Relaxed surfaces of LaCuSb2 (P4/nmm)

Miller indices refer to the conventional cell with roughly a = 4.3 Å, c = 10.2 Å. A slab's termination, or an adsorbate's site, needn't be the most stable one. Unless it was free, the lattice is the bulk crystal's, which may come from another functional.

A (101) slab (6 Cu, 6 La and 12 Sb atoms), relaxed in PBEsol:
24
Lattice="4.3443 0 0 0 11.0592 0 0 0 26.8073" pbc="T T F"
Sb 3.258 2.531 7.87
Sb 3.258 8.823 8.372
Cu 1.086 3.27 8.907
La 1.086 0.315 9.359
La 3.258 5.635 9.418
Sb 1.086 8.14 10.207
Cu 3.258 2.644 10.524
Sb 1.086 4.183 11.256
Sb 3.258 0.378 11.784
Cu 1.086 1.772 12.356
Sb 3.258 7.133 12.43
La 1.086 9.577 13.26
La 3.258 4.008 13.547
Sb 1.086 6.453 14.377
Cu 3.258 0.755 14.452
Sb 1.086 2.148 15.023
Sb 3.258 9.402 15.551
Cu 1.086 10.941 16.283
Sb 3.258 5.446 16.601
La 3.258 2.212 17.449
La 1.086 7.95 17.39
Cu 3.258 10.316 17.901
Sb 1.086 4.763 18.435
Sb 1.086 11.054 18.937

A (102) slab (8 Cu, 8 La and 16 Sb atoms), relaxed in PBEsol:
32
Lattice="4.3443 0 0 0 13.3762 0 0 0 27.246" pbc="T T F"
Sb 3.258 6.964 7.933
La 3.258 3.736 8.109
Cu 3.258 0.272 8.263
Sb 3.258 11.151 8.439
Sb 1.086 1.554 8.572
Cu 1.086 12.37 9.296
Sb 1.086 5.773 9.55
La 1.086 9.061 9.566
La 3.258 0.87 11.118
Cu 3.258 10.887 11.066
Sb 3.258 4.231 11.277
Sb 3.258 8.337 11.859
Sb 1.086 12.05 11.994
Cu 1.086 9.528 12.744
Sb 1.086 2.842 12.805
La 1.086 6.201 12.922
La 3.258 11.353 14.324
Sb 3.258 1.335 14.441
Cu 3.258 8.026 14.503
Sb 3.258 5.503 15.252
Sb 1.086 9.217 15.388
Sb 1.086 13.323 15.969
La 1.086 3.308 16.128
Cu 1.086 6.667 16.18
La 3.258 8.493 17.68
Sb 3.258 11.781 17.696
Cu 3.258 5.184 17.95
Sb 3.258 2.624 18.674
Sb 1.086 6.403 18.807
Cu 1.086 3.905 18.983
La 1.086 0.442 19.137
Sb 1.086 10.59 19.313

A (111) slab (16 Cu, 16 La and 32 Sb atoms), relaxed in PBEsol:
64
Lattice="6.1438 0 0 0 21.2479 0 0 0 27.4027" pbc="T T F"
Cu 1.801 3.623 8.345
Cu 4.343 3.623 8.345
Sb 0 1.918 8.497
La 3.072 0.8 8.57
La 0 12.041 8.968
Sb 3.072 12.931 9.122
Sb 1.498 19.198 9.198
Sb 4.645 19.198 9.198
Sb 3.072 5.456 9.418
Sb 1.589 9.098 9.383
Sb 4.555 9.098 9.383
Sb 0 15.351 9.751
La 0 6.157 9.908
La 3.072 16.315 10.02
Cu 1.638 3.06 10.7
Cu 4.506 3.06 10.7
Cu 1.533 13.708 11.089
Cu 4.611 13.708 11.089
La 0 0.11 11.298
Sb 3.072 1.082 11.633
La 3.072 10.948 11.729
Sb 0 11.858 12.135
Sb 1.565 18.513 12.109
Sb 4.579 18.513 12.109
Sb 1.491 8.055 12.189
Sb 4.653 8.055 12.189
Sb 0 4.177 12.409
La 3.072 5.13 12.761
Sb 3.072 14.769 12.903
La 0 15.702 13.053
Cu 1.441 2.196 13.401
Cu 4.703 2.196 13.401
Cu 1.631 12.834 14.002
Cu 4.512 12.834 14.002
La 3.072 20.577 14.35
Sb 0 0.261 14.5
La 0 9.901 14.642
Sb 3.072 10.854 14.994
Sb 1.581 6.975 15.214
Sb 4.563 6.975 15.214
Sb 3.072 3.172 15.268
Sb 1.507 17.766 15.294
Sb 4.637 17.766 15.294
La 0 4.082 15.673
Sb 0 13.949 15.77
La 3.072 14.921 16.104
Cu 1.539 1.323 16.314
Cu 4.605 1.323 16.314
Cu 1.434 11.971 16.703
Cu 4.709 11.971 16.703
La 0 19.963 17.382
La 3.072 8.873 17.495
Sb 3.072 20.928 17.652
Sb 1.483 5.932 18.02
Sb 4.661 5.932 18.02
Sb 0 9.574 17.985
Sb 1.574 17.08 18.205
Sb 4.57 17.08 18.205
Sb 0 2.099 18.281
La 3.072 2.99 18.434
La 0 14.231 18.833
Sb 3.072 13.112 18.905
Cu 1.271 11.407 19.058
Cu 4.873 11.407 19.058

A (112) slab (8 Cu, 8 La and 16 Sb atoms), relaxed in PBEsol with the first 16 atoms held:
32
Lattice="6.1438 0 0 0 11.8818 0 0 0 24.6046" pbc="T T F"
Sb 3.072 3.255 10.449
Cu 1.536 1.176 10.988
Cu 4.608 1.176 10.988
La 0 4.116 10.97
Sb 1.536 7.117 10.988
Sb 4.608 7.117 10.988
La 0 10.117 11.006
Sb 3.072 10.978 11.526
Sb 0 1.667 13.079
La 3.072 2.528 13.599
Sb 1.536 5.528 13.617
Sb 4.608 5.528 13.617
La 3.072 8.529 13.635
Cu 1.536 11.469 13.617
Cu 4.608 11.469 13.617
Sb 0 9.39 14.155
Sb 0 4.735 7.672
La 3.072 5.669 8.358
Sb 1.53 8.649 8.4
Sb 4.614 8.649 8.4
La 3.072 11.651 8.532
Cu 1.324 2.75 8.645
Cu 4.82 2.75 8.645
Sb 0 0.563 8.733
Sb 3.072 0.2 15.871
Cu 1.748 9.895 15.96
Cu 4.396 9.895 15.96
La 0 0.994 16.073
Sb 1.542 3.996 16.205
Sb 4.602 3.996 16.205
La 0 6.976 16.246
Sb 3.072 7.91 16.932

A (103) slab (8 Cu, 8 La and 16 Sb atoms), relaxed in PBEsol:
32
Lattice="4.3443 0 0 0 16.5314 0 0 0 24.9942" pbc="T T F"
Sb 3.258 16.082 7.84
Sb 1.086 10.608 8.033
Cu 3.258 2.069 8.122
Sb 1.086 3.305 8.683
La 3.258 5.575 8.667
La 1.086 13.889 8.691
Cu 1.086 0.633 8.887
Sb 3.258 8.93 8.941
Cu 3.258 15.354 10.398
Sb 1.086 7.142 10.601
Sb 3.258 12.686 10.672
La 3.258 2.137 11.033
La 1.086 10.372 11.291
Sb 1.086 16.34 11.517
Sb 3.258 5.467 11.843
Cu 1.086 13.699 11.78
Sb 1.086 3.621 13.151
Cu 3.258 11.921 13.214
Sb 3.258 9.28 13.477
La 3.258 15.248 13.703
La 1.086 6.951 13.961
Sb 1.086 12.934 14.322
Sb 3.258 1.947 14.393
Cu 1.086 10.266 14.596
Sb 1.086 0.158 16.053
Cu 3.258 8.456 16.107
La 1.086 3.514 16.327
Sb 3.258 5.783 16.311
La 3.258 11.731 16.303
Cu 1.086 7.019 16.872
Sb 3.258 15.012 16.961
Sb 1.086 9.538 17.154

A (201) slab (10 Cu, 10 La and 20 Sb atoms), relaxed in PBEsol:
40
Lattice="4.3443 0 0 0 20.7991 0 0 0 26.2612" pbc="T T F"
Sb 3.258 20.598 7.773
La 1.086 2.359 8.467
Sb 3.258 14.184 8.508
Sb 1.086 5.83 8.883
Cu 3.258 4.622 9.224
Cu 1.086 15.153 9.276
La 3.258 17.576 9.402
Sb 1.086 20.144 9.761
Sb 3.258 9.698 10.054
La 1.086 12.372 10.491
Sb 3.258 2.608 10.744
Cu 1.086 4.233 11.01
Cu 3.258 14.796 11.103
La 3.258 6.721 11.403
Sb 1.086 16.419 11.451
Sb 1.086 9.384 11.957
Sb 3.258 19.606 12.044
La 1.086 1.255 12.555
Sb 3.258 12.815 12.85
Cu 1.086 14.312 13.11
Cu 3.258 3.765 13.151
Sb 1.086 5.262 13.411
La 3.258 16.821 13.707
Sb 1.086 19.27 14.217
Sb 3.258 8.693 14.304
Sb 3.258 1.658 14.811
La 1.086 11.356 14.858
Cu 1.086 3.281 15.158
Cu 3.258 13.844 15.251
Sb 1.086 15.468 15.517
La 3.258 5.705 15.77
Sb 1.086 8.379 16.207
Sb 3.258 18.732 16.5
La 1.086 0.501 16.859
Cu 3.258 2.924 16.985
Cu 1.086 13.455 17.037
Sb 3.258 12.247 17.378
Sb 1.086 3.893 17.753
La 3.258 15.718 17.794
Sb 1.086 18.278 18.488
